Relaxed surfaces of NiZn4Pt4Mg (Pm)

Miller indices refer to the conventional cell with roughly a = 4.5 Å, b = 5.7 Å, c = 10.9 Å, beta = 89.8°. A slab's termination, or an adsorbate's site, needn't be the most stable one. Unless it was free, the lattice is the bulk crystal's, which may come from another functional.

A (001) slab (2 Mg, 2 Ni, 8 Pt and 8 Zn atoms), relaxed in r2SCAN with the first 8 atoms held:
20
Lattice="4.4694 0 0 0 5.7135 0 0 0 23.0436" pbc="T T F"
Mg 1.066 0 5.669
Zn 1.075 2.857 5.843
Pt 3.302 1.463 6.075
Pt 3.302 4.25 6.075
Zn 3.103 0 8.178
Pt 0.891 1.435 8.154
Zn 3.116 2.857 8.214
Pt 0.891 4.278 8.154
Mg 0.538 0 10.399
Pt 2.793 1.443 10.404
Zn 0.536 2.857 10.42
Pt 2.793 4.27 10.404
Zn 2.363 0 12.498
Ni 0.015 1.489 12.55
Zn 2.286 2.857 12.497
Ni 0.015 4.225 12.55
Pt 1.781 1.423 14.53
Pt 1.781 4.291 14.53
Zn 4.039 0 14.638
Zn 4.027 2.857 14.677

A (001) slab with H added as an adsorbate (1 H, 4 Mg, 4 Ni, 16 Pt and 16 Zn atoms), relaxed in r2SCAN with the first 24 atoms held:
41
Lattice="4.4694 5.7135 0 -4.4694 5.7135 0 0 0 23.0436" pbc="T T F"
Zn -0.425 2.857 5.863
Zn -0.414 5.713 5.899
Zn 4.056 5.713 5.899
Zn -0.425 8.57 5.863
Pt -2.669 4.291 6.016
Pt 1.8 4.291 6.016
Pt -2.669 7.136 6.016
Pt 1.8 7.136 6.016
Ni 0.023 1.482 7.985
Zn -2.168 2.857 8.05
Ni 0.023 4.231 7.985
Ni 0.023 7.195 7.985
Zn -2.168 8.57 8.05
Ni 0.023 9.945 7.985
Zn -2.093 5.713 8.054
Zn 2.377 5.713 8.054
Zn 0.532 2.857 10.084
Mg -3.931 5.713 10.136
Mg 0.539 5.713 10.136
Zn 0.532 8.57 10.084
Pt -1.675 4.266 10.155
Pt 2.794 4.266 10.155
Pt -1.675 7.161 10.155
Pt 2.794 7.161 10.155
Zn -1.346 2.876 12.326
Zn -1.346 8.551 12.326
Pt 0.905 1.431 12.393
Pt 0.888 4.277 12.396
Zn -1.351 5.713 12.392
Zn 3.108 5.713 12.357
Pt 0.888 7.15 12.396
Pt 0.905 9.996 12.393
Pt 3.278 4.228 14.443
Pt 3.278 7.199 14.443
Pt -1.19 4.236 14.549
Pt -1.19 7.191 14.549
Zn 1.053 2.858 14.721
Zn 1.053 8.569 14.721
Mg 1.085 5.713 14.849
Mg -3.476 5.713 14.853
H -1.273 5.713 15.538

A (001) slab with H added as an adsorbate (1 H, 4 Mg, 4 Ni, 16 Pt and 16 Zn atoms), relaxed in r2SCAN with the first 24 atoms held:
41
Lattice="4.4694 5.7135 0 -4.4694 5.7135 0 0 0 23.0436" pbc="T T F"
Zn -0.425 2.857 5.863
Zn -0.414 5.713 5.899
Zn 4.056 5.713 5.899
Zn -0.425 8.57 5.863
Pt -2.669 4.291 6.016
Pt 1.8 4.291 6.016
Pt -2.669 7.136 6.016
Pt 1.8 7.136 6.016
Ni 0.023 1.482 7.985
Zn -2.168 2.857 8.05
Ni 0.023 4.231 7.985
Ni 0.023 7.195 7.985
Zn -2.168 8.57 8.05
Ni 0.023 9.945 7.985
Zn -2.093 5.713 8.054
Zn 2.377 5.713 8.054
Zn 0.532 2.857 10.084
Mg -3.931 5.713 10.136
Mg 0.539 5.713 10.136
Zn 0.532 8.57 10.084
Pt -1.675 4.266 10.155
Pt 2.794 4.266 10.155
Pt -1.675 7.161 10.155
Pt 2.794 7.161 10.155
Zn -1.332 2.866 12.338
Zn -1.34 8.585 12.323
Pt 0.924 1.431 12.403
Pt 0.867 4.274 12.424
Zn -1.346 5.708 12.367
Zn 3.115 5.705 12.359
Pt 0.92 7.15 12.389
Pt 0.921 9.991 12.393
Pt -1.093 1.446 14.464
Pt -1.094 7.202 14.458
Pt -1.095 9.972 14.467
Pt -1.069 4.275 14.556
Zn 1.154 2.851 14.721
Zn 1.147 8.551 14.665
Mg -3.322 5.714 14.865
Mg 1.148 5.717 14.891
H -1.694 4.402 16.021

A (001) slab with S added as an adsorbate (4 Mg, 4 Ni, 16 Pt, 1 S and 16 Zn atoms), relaxed in r2SCAN with the first 24 atoms held:
41
Lattice="4.4694 5.7135 0 -4.4694 5.7135 0 0 0 23.0436" pbc="T T F"
Zn -0.425 2.857 5.863
Zn -0.414 5.713 5.899
Zn 4.056 5.713 5.899
Zn -0.425 8.57 5.863
Pt -2.669 4.291 6.016
Pt 1.8 4.291 6.016
Pt -2.669 7.136 6.016
Pt 1.8 7.136 6.016
Ni 0.023 1.482 7.985
Zn -2.168 2.857 8.05
Ni 0.023 4.231 7.985
Ni 0.023 7.195 7.985
Zn -2.168 8.57 8.05
Ni 0.023 9.945 7.985
Zn -2.093 5.713 8.054
Zn 2.377 5.713 8.054
Zn 0.532 2.857 10.084
Mg -3.931 5.713 10.136
Mg 0.539 5.713 10.136
Zn 0.532 8.57 10.084
Pt -1.675 4.266 10.155
Pt 2.794 4.266 10.155
Pt -1.675 7.161 10.155
Pt 2.794 7.161 10.155
Zn -1.329 2.872 12.322
Zn 3.114 5.713 12.345
Zn -1.329 8.555 12.322
Pt 0.931 1.418 12.406
Pt 0.9 4.264 12.39
Zn -1.328 5.713 12.407
Pt 0.9 7.162 12.39
Pt 0.931 10.009 12.406
Pt -1.134 1.457 14.439
Pt -1.134 9.97 14.439
Pt -1.077 4.214 14.548
Pt -1.077 7.213 14.548
Zn 1.133 2.855 14.669
Zn 1.133 8.572 14.669
Mg -3.45 5.713 14.971
Mg 1.149 5.713 14.978
S -1.368 5.713 16.344

A (001) slab with S added as an adsorbate (4 Mg, 4 Ni, 16 Pt, 1 S and 16 Zn atoms), relaxed in r2SCAN with the first 24 atoms held:
41
Lattice="4.4694 5.7135 0 -4.4694 5.7135 0 0 0 23.0436" pbc="T T F"
Zn -0.425 2.857 5.863
Zn -0.414 5.713 5.899
Zn 4.056 5.713 5.899
Zn -0.425 8.57 5.863
Pt -2.669 4.291 6.016
Pt 1.8 4.291 6.016
Pt -2.669 7.136 6.016
Pt 1.8 7.136 6.016
Ni 0.023 1.482 7.985
Zn -2.168 2.857 8.05
Ni 0.023 4.231 7.985
Ni 0.023 7.195 7.985
Zn -2.168 8.57 8.05
Ni 0.023 9.945 7.985
Zn -2.093 5.713 8.054
Zn 2.377 5.713 8.054
Zn 0.532 2.857 10.084
Mg -3.931 5.713 10.136
Mg 0.539 5.713 10.136
Zn 0.532 8.57 10.084
Pt -1.675 4.266 10.155
Pt 2.794 4.266 10.155
Pt -1.675 7.161 10.155
Pt 2.794 7.161 10.155
Zn -1.357 8.57 12.314
Pt 0.891 1.41 12.398
Zn -1.325 2.857 12.378
Pt 0.891 4.303 12.398
Zn -1.355 5.678 12.35
Zn 3.115 5.749 12.35
Pt 0.916 7.171 12.405
Pt 0.916 9.97 12.405
Pt 3.319 4.299 14.426
Pt -1.15 7.128 14.426
Pt -0.978 1.443 14.562
Pt -0.978 4.271 14.562
Zn 1.222 2.857 14.677
Zn 0.9 8.57 14.707
Mg -3.309 5.659 14.9
Mg 1.16 5.767 14.9
S -1.883 2.857 16.233
